Relaxed structures: Sb(0001) on N-ended TaN(11−21) (ε-TaN structure)

The metal film is strained to fit the substrate, and the learned potential PET-MAD placed it. DFT then relaxed the substrate's upper half and the film's two nearest planes, with the rest of the film rigid.

The substrate's slab alone (60 N and 60 Ta atoms), relaxed in r2SCAN+rVV10:
120
Lattice="1.6911 11.7721 0 -11.8929 0 0 0 0 31.1412" pbc="T T F"
N -8.841 0.586 5.503
N -2.894 0.586 5.503
Ta -10.957 1.137 5.502
Ta -5.011 1.137 5.502
N -6.117 2.947 5.5
N -0.17 2.947 5.5
Ta -6.36 5.121 5.502
Ta -0.413 5.121 5.502
N -7.995 6.472 5.503
N -2.049 6.472 5.503
Ta -10.111 7.023 5.502
Ta -4.165 7.023 5.502
N -5.271 8.833 5.5
N 0.676 8.833 5.5
Ta -5.514 11.007 5.502
Ta 0.432 11.007 5.502
N -10.289 5.009 5.946
N -4.342 5.009 5.946
N -9.443 10.895 5.946
N -3.497 10.895 5.946
Ta -7.876 2.227 6.273
Ta -1.929 2.227 6.273
Ta -7.03 8.114 6.273
Ta -1.084 8.114 6.273
Ta -10.901 3.452 7.27
Ta -4.955 3.452 7.27
Ta -8.658 5.393 7.268
Ta -2.711 5.393 7.268
Ta -10.056 9.338 7.27
Ta -4.109 9.338 7.27
Ta -7.812 11.279 7.268
Ta -1.865 11.279 7.268
N -10.684 1.311 7.514
N -4.737 1.311 7.514
N -6.569 4.874 7.514
N -0.622 4.874 7.514
N -9.838 7.197 7.514
N -3.892 7.197 7.514
N -5.723 10.76 7.514
N 0.223 10.76 7.514
N -8.8 3.297 7.776
N -2.854 3.297 7.776
N -7.955 9.183 7.776
N -2.008 9.183 7.776
Ta -6.525 0.669 8.24
Ta -0.579 0.669 8.24
Ta -5.679 6.555 8.24
Ta 0.267 6.555 8.24
Ta -9.493 1.805 9.216
Ta -3.546 1.805 9.216
Ta -7.229 3.767 9.216
Ta -1.282 3.767 9.216
Ta -8.647 7.691 9.216
Ta -2.7 7.691 9.216
Ta -6.383 9.653 9.216
Ta -0.436 9.653 9.216
N -11.091 3.241 9.424
N -5.144 3.241 9.424
N -8.423 5.553 9.424
N -2.477 5.553 9.424
N -10.245 9.127 9.424
N -4.299 9.127 9.424
N -7.578 11.439 9.424
N -1.631 11.439 9.424
N -7.408 1.687 9.768
N -1.462 1.687 9.768
N -6.563 7.573 9.768
N -0.616 7.573 9.768
Ta -10.201 4.899 10.212
Ta -4.255 4.9 10.211
Ta -9.359 10.787 10.216
Ta -3.412 10.787 10.216
Ta -8.056 0.142 11.139
Ta -2.11 0.142 11.139
Ta -5.782 2.102 11.133
Ta 0.165 2.102 11.134
Ta -7.198 6.026 11.136
Ta -1.251 6.026 11.136
Ta -4.932 7.989 11.133
Ta 1.014 7.989 11.133
N -7.033 3.914 11.335
N -1.086 3.913 11.336
N -6.196 9.8 11.334
N -0.248 9.801 11.334
N -9.666 1.57 11.385
N -3.72 1.571 11.385
N -8.812 7.457 11.391
N -2.865 7.457 11.393
N -6.003 0.076 11.772
N -0.056 0.075 11.772
N -5.145 5.961 11.77
N 0.802 5.96 11.771
Ta -8.807 3.235 12.159
Ta -2.864 3.237 12.155
Ta -7.948 9.108 12.204
Ta -2 9.109 12.206
Ta -9.398 6.084 13.046
Ta -3.454 6.082 13.046
Ta -10.263 0.187 13.057
Ta -4.317 0.188 13.059
Ta -5.835 4.226 13.131
Ta 0.117 4.226 13.133
Ta -5.009 10.124 13.113
Ta 0.936 10.125 13.11
N -7.37 5.819 13.292
N -1.424 5.819 13.291
N -6.545 11.741 13.297
N -0.599 11.747 13.299
Ta -6.873 1.42 13.615
Ta -0.923 1.421 13.617
N -9.783 4.222 13.561
N -3.84 4.218 13.559
Ta -6.042 7.294 13.611
Ta -0.097 7.293 13.611
N -8.97 10.11 13.578
N -3.022 10.113 13.579
N -6.182 9.077 14.222
N -0.249 9.077 14.21
N -6.898 3.168 14.32
N -0.931 3.166 14.332

The substrate's slab alone (60 N and 60 Ta atoms), relaxed in r2SCAN+rVV10:
120
Lattice="1.6911 11.7721 0 -11.8929 0 0 0 0 31.1412" pbc="T T F"
N -8.841 0.586 5.503
N -2.894 0.586 5.503
Ta -10.957 1.137 5.502
Ta -5.011 1.137 5.502
N -6.117 2.947 5.5
N -0.17 2.947 5.5
Ta -6.36 5.121 5.502
Ta -0.413 5.121 5.502
N -7.995 6.472 5.503
N -2.049 6.472 5.503
Ta -10.111 7.023 5.502
Ta -4.165 7.023 5.502
N -5.271 8.833 5.5
N 0.676 8.833 5.5
Ta -5.514 11.007 5.502
Ta 0.432 11.007 5.502
N -10.289 5.009 5.946
N -4.342 5.009 5.946
N -9.443 10.895 5.946
N -3.497 10.895 5.946
Ta -7.876 2.227 6.273
Ta -1.929 2.227 6.273
Ta -7.03 8.114 6.273
Ta -1.084 8.114 6.273
Ta -10.901 3.452 7.27
Ta -4.955 3.452 7.27
Ta -8.658 5.393 7.268
Ta -2.711 5.393 7.268
Ta -10.056 9.338 7.27
Ta -4.109 9.338 7.27
Ta -7.812 11.279 7.268
Ta -1.865 11.279 7.268
N -10.684 1.311 7.514
N -4.737 1.311 7.514
N -6.569 4.874 7.514
N -0.622 4.874 7.514
N -9.838 7.197 7.514
N -3.892 7.197 7.514
N -5.723 10.76 7.514
N 0.223 10.76 7.514
N -8.8 3.297 7.776
N -2.854 3.297 7.776
N -7.955 9.183 7.776
N -2.008 9.183 7.776
Ta -6.525 0.669 8.24
Ta -0.579 0.669 8.24
Ta -5.679 6.555 8.24
Ta 0.267 6.555 8.24
Ta -9.493 1.805 9.216
Ta -3.546 1.805 9.216
Ta -7.229 3.767 9.216
Ta -1.282 3.767 9.216
Ta -8.647 7.691 9.216
Ta -2.7 7.691 9.216
Ta -6.383 9.653 9.216
Ta -0.436 9.653 9.216
N -11.091 3.241 9.424
N -5.144 3.241 9.424
N -8.423 5.553 9.424
N -2.477 5.553 9.424
N -10.245 9.127 9.424
N -4.299 9.127 9.424
N -7.578 11.439 9.424
N -1.631 11.439 9.424
N -7.408 1.687 9.768
N -1.462 1.687 9.768
N -6.563 7.573 9.768
N -0.616 7.573 9.768
Ta -10.204 4.9 10.219
Ta -4.257 4.9 10.219
Ta -9.358 10.786 10.219
Ta -3.412 10.786 10.219
Ta -8.049 0.139 11.139
Ta -2.102 0.139 11.139
Ta -5.78 2.103 11.135
Ta 0.166 2.103 11.135
Ta -7.203 6.025 11.139
Ta -1.256 6.025 11.139
Ta -4.935 7.989 11.135
Ta 1.012 7.989 11.135
N -7.036 3.913 11.339
N -1.09 3.913 11.339
N -6.191 9.8 11.339
N -0.244 9.8 11.339
N -9.664 1.566 11.388
N -3.717 1.566 11.388
N -8.818 7.452 11.388
N -2.872 7.452 11.388
N -5.998 0.076 11.774
N -0.051 0.076 11.774
N -5.152 5.962 11.774
N 0.794 5.962 11.774
Ta -8.807 3.231 12.165
Ta -2.861 3.231 12.165
Ta -7.962 9.117 12.165
Ta -2.015 9.117 12.165
Ta -10.25 0.186 13.054
Ta -4.303 0.186 13.054
Ta -5.842 4.229 13.134
Ta 0.105 4.229 13.134
Ta -9.404 6.072 13.054
Ta -3.458 6.072 13.054
Ta -4.996 10.115 13.134
Ta 0.95 10.115 13.134
N -7.379 5.834 13.3
N -1.433 5.834 13.3
N -6.533 11.72 13.3
N -0.587 11.72 13.3
Ta -6.87 1.413 13.617
Ta -0.923 1.413 13.617
N -9.795 4.216 13.565
N -3.848 4.216 13.565
Ta -6.024 7.299 13.617
Ta -0.078 7.299 13.617
N -8.949 10.102 13.565
N -3.003 10.102 13.565
N -6.901 3.162 14.315
N -0.954 3.162 14.315
N -6.055 9.048 14.315
N -0.109 9.048 14.315

The strained film alone (54 Sb atoms), relaxed in r2SCAN+rVV10:
54
Lattice="1.6911 11.7721 0 -11.8929 0 0 0 0 31.1412" pbc="T T F"
Sb -10.201 0.302 16.32
Sb -6.049 1.61 16.32
Sb -1.896 2.918 16.32
Sb -9.637 4.226 16.32
Sb -5.485 5.534 16.32
Sb -1.333 6.842 16.32
Sb -9.073 8.15 16.32
Sb -4.921 9.458 16.32
Sb -0.769 10.766 16.32
Sb -0.826 0.753 17.858
Sb -8.567 2.061 17.858
Sb -4.415 3.369 17.858
Sb -0.262 4.677 17.858
Sb -8.003 5.985 17.858
Sb -3.851 7.293 17.858
Sb 0.301 8.601 17.858
Sb -7.439 9.909 17.858
Sb -3.287 11.217 17.858
Sb -3.024 1.168 20.365
Sb -10.765 2.476 20.365
Sb -6.613 3.784 20.365
Sb -2.461 5.092 20.365
Sb -10.201 6.4 20.365
Sb -6.049 7.708 20.365
Sb -1.897 9.016 20.365
Sb -9.638 10.324 20.365
Sb -5.485 11.632 20.365
Sb -9.757 0.296 21.876
Sb -5.605 1.604 21.876
Sb -1.452 2.912 21.876
Sb -9.193 4.22 21.876
Sb -5.041 5.528 21.876
Sb -0.889 6.836 21.876
Sb -8.629 8.144 21.876
Sb -4.477 9.452 21.876
Sb -0.325 10.76 21.876
Sb -0.444 0.732 24.147
Sb -8.185 2.04 24.147
Sb -4.033 3.348 24.147
Sb 0.12 4.656 24.147
Sb -7.621 5.964 24.147
Sb -3.469 7.272 24.147
Sb 0.683 8.58 24.147
Sb -7.057 9.888 24.147
Sb -2.905 11.196 24.147
Sb -3.024 1.168 25.657
Sb -10.765 2.476 25.657
Sb -6.613 3.784 25.657
Sb -2.461 5.092 25.657
Sb -10.201 6.4 25.657
Sb -6.049 7.708 25.657
Sb -1.897 9.016 25.657
Sb -9.638 10.324 25.657
Sb -5.485 11.632 25.657
